Relaxed structures from a DFT study of Pt vacancy in PtAl (P213)

They can include metastable forms and reference structures, such as a clean host or a free molecule. Learned potentials proposed many of the starting structures, and made any amorphous part.

A periodic cell (Al64Pt63), relaxed in r2SCAN:
127
Lattice="9.7591 9.7591 0 9.7591 0 9.7591 9.7591 -9.7591 0" pbc="T T T"
Pt 15.395 -4.124 0.749
Pt 5.646 0.759 0.748
Al 11.395 8.123 0.73
Al 11.423 -6.535 0.756
Pt 5.632 -4.129 0.756
Pt 10.507 -4.113 0.759
Al 6.553 -1.682 0.755
Al 11.439 -1.676 0.759
Al 16.328 -1.675 0.761
Pt 10.514 0.755 0.754
Pt 15.391 0.753 0.751
Al 6.561 3.204 0.756
Al 11.437 3.2 0.76
Al 16.33 3.192 0.764
Pt 10.51 5.632 0.752
Al 17.882 0.731 1.635
Pt 9.062 -6.643 1.684
Pt 13.881 -6.565 1.678
Al 8.082 -4.125 1.677
Al 12.958 -4.117 1.675
Pt 4.117 -1.692 1.676
Pt 8.998 -1.683 1.682
Pt 13.884 -1.686 1.682
Pt 18.793 -1.65 1.674
Al 3.224 0.757 1.664
Al 8.083 0.759 1.68
Al 12.959 0.76 1.678
Pt 9.001 3.194 1.683
Pt 13.882 3.198 1.681
Al 8.082 5.643 1.679
Al 12.948 5.641 1.677
Pt 21.202 -0.696 3.115
Pt 11.438 -5.637 3.194
Pt 16.318 -5.64 3.195
Al 10.515 -3.198 3.204
Al 15.403 -3.199 3.196
Pt 6.562 -0.76 3.195
Pt 11.442 -0.758 3.194
Pt 16.319 -0.754 3.191
Al 5.642 1.675 3.199
Al 10.519 1.678 3.2
Al 15.4 1.677 3.189
Al 20.275 1.665 3.224
Pt 11.44 4.123 3.198
Pt 16.336 4.123 3.182
Al 10.523 6.571 3.192
Al 15.392 6.559 3.201
Pt 12.953 -8.08 4.122
Al 13.875 -5.642 4.116
Pt 8.072 -3.196 4.123
Pt 12.954 -3.2 4.119
Pt 17.834 -3.185 4.112
Al 8.996 -0.765 4.124
Al 13.875 -0.764 4.121
Al 18.768 -0.75 4.097
Pt 8.073 1.682 4.125
Pt 12.957 1.681 4.122
Pt 17.825 1.676 4.117
Al 8.995 4.122 4.116
Al 13.876 4.117 4.117
Al 18.752 4.115 4.114
Pt 12.941 6.577 4.123
Al 13.873 8.994 4.115
Pt 15.394 -9.01 5.636
Al 16.319 -6.563 5.644
Pt 10.508 -4.123 5.634
Pt 15.394 -4.125 5.634
Pt 20.275 -4.127 5.63
Al 11.438 -1.677 5.642
Al 16.317 -1.679 5.638
Al 21.195 -1.676 5.634
Pt 20.277 0.748 5.646
Pt 10.512 0.751 5.631
Pt 15.389 0.756 5.632
Al 11.436 3.189 5.641
Al 16.317 3.201 5.633
Al 21.193 3.199 5.642
Pt 15.389 5.63 5.63
Al 16.323 8.079 5.647
Pt 13.878 -6.564 6.559
Pt 18.764 -6.567 6.56
Al 12.955 -4.115 6.56
Al 17.839 -4.121 6.557
Pt 9.009 -1.676 6.582
Pt 13.871 -1.683 6.574
Pt 18.764 -1.688 6.555
Pt 23.641 -1.687 6.563
Al 8.084 0.762 6.569
Al 12.951 0.764 6.571
Al 17.837 0.756 6.553
Al 22.722 0.756 6.561
Pt 13.882 3.182 6.577
Pt 18.758 3.195 6.561
Al 12.961 5.633 6.558
Al 17.838 5.647 6.564
Pt 16.333 -5.647 8.075
Pt 21.194 -5.642 8.066
Al 15.397 -3.202 8.08
Al 20.274 -3.206 8.077
Pt 16.314 -0.754 8.071
Pt 21.2 -0.761 8.076
Pt 11.433 -0.725 8.108
Pt 26.1 -0.75 8.083
Al 10.49 1.636 8.122
Al 15.393 1.677 8.082
Al 20.277 1.68 8.083
Al 25.161 1.679 8.082
Pt 16.323 4.123 8.072
Pt 21.2 4.125 8.072
Al 15.407 6.564 8.079
Al 20.28 6.569 8.084
Pt 17.867 -8.084 9.034
Al 18.768 -5.662 9.009
Pt 12.95 -3.199 9.005
Pt 17.83 -3.204 9.005
Pt 22.713 -3.197 8.999
Al 18.753 -0.765 8.994
Al 23.643 -0.763 8.994
Al 13.856 -0.75 9.009
Pt 17.835 1.682 8.998
Pt 22.712 1.683 9.001
Al 13.875 4.114 8.993
Al 18.753 4.124 8.996
Al 23.64 4.116 8.995
Pt 17.842 6.582 9.009
Pt 12.875 1.685 9.063
Al 18.818 9.059 9.058
